Relaxed point defects in Na3SmCl6 (R3)

Each is one defect in a periodic cell, named by the atoms that it adds and removes. Nearby atoms may have rearranged, and its site needn't be the most stable one. Unless it was free, the lattice is the bulk crystal's, which may come from another functional.

One Sm vacancy (Cl42Na21Sm6, net moment 1 μB), relaxed in r2SCAN:
69
Lattice="3.4955 10.0906 -6.2861 -6.9909 8.0724 6.2861 6.9909 20.1811 6.2861" pbc="T T T"
Cl 2.346 11.937 -4.454
Cl 2.47 8.195 -4.414
Na 3.481 14.166 -3.225
Na 3.458 10.158 -2.5
Cl 1.092 6.38 -1.286
Cl 0.993 9.954 -1.262
Cl 1.141 18.439 -1.252
Cl 1.373 14.182 -1.229
Cl 4.513 15.988 -1.245
Cl 5.157 20.757 -0.987
Cl 7.533 21.915 -1.012
Na 3.691 18.364 -0.12
Na 6.938 24.368 -0.092
Na -0.018 12.16 0.006
Sm -0.042 8.129 0.483
Sm 3.461 14.193 0.523
Sm 0.011 20.199 0.489
Cl 2.185 24.202 1.723
Cl -1.311 6.136 1.766
Cl 2.252 7.896 1.847
Cl 2.334 20.031 1.837
Cl -1.017 22.293 1.832
Cl -0.972 10.217 1.913
Cl 2.181 12.235 1.852
Cl -1.208 13.96 1.91
Cl 2.481 16.318 1.858
Cl 5.484 18.127 1.948
Cl -1.331 18.308 1.855
Cl 5.733 25.944 1.921
Na 6.937 28.278 3.023
Na -3.473 10.233 3.079
Na -0.02 16.212 3.068
Na 3.33 22.195 3.138
Na -0.009 28.13 3.237
Na -3.435 6.134 3.723
Na 0.037 12.231 3.749
Na 3.401 18.199 3.824
Na -0.008 24.215 3.752
Na 3.362 30.242 3.802
Na 7.053 24.355 3.956
Cl 1.157 26.295 4.73
Cl -5.58 10.086 5.005
Cl -2.449 11.95 5.038
Cl 1.006 14.461 5.039
Cl 4.543 20.406 5.016
Cl 4.558 23.961 4.986
Cl 4.873 28.28 5.004
Cl -2.141 16.216 5.064
Cl 4.896 16.237 5.079
Cl 1.01 18.011 5.119
Cl -2.47 20.457 5.053
Cl 1.373 22.197 5.093
Cl 4.439 32.433 5.133
Cl 4.634 36.068 5.141
Na 3.325 26.249 6.143
Na -3.516 14.167 6.29
Na -0.055 20.236 6.336
Sm -0.089 16.2 6.846
Sm 3.498 22.208 6.806
Sm 3.464 34.319 6.845
Cl -1.062 18.339 8.147
Cl 2.594 28.205 8.073
Cl 2.033 32.404 8.147
Cl 2.141 20.326 8.171
Cl -1.236 22.041 8.231
Cl 2.571 24.305 8.183
Cl 0.477 27.333 8.175
Na 0.068 24.231 9.364
Na 0.007 28.237 12.541
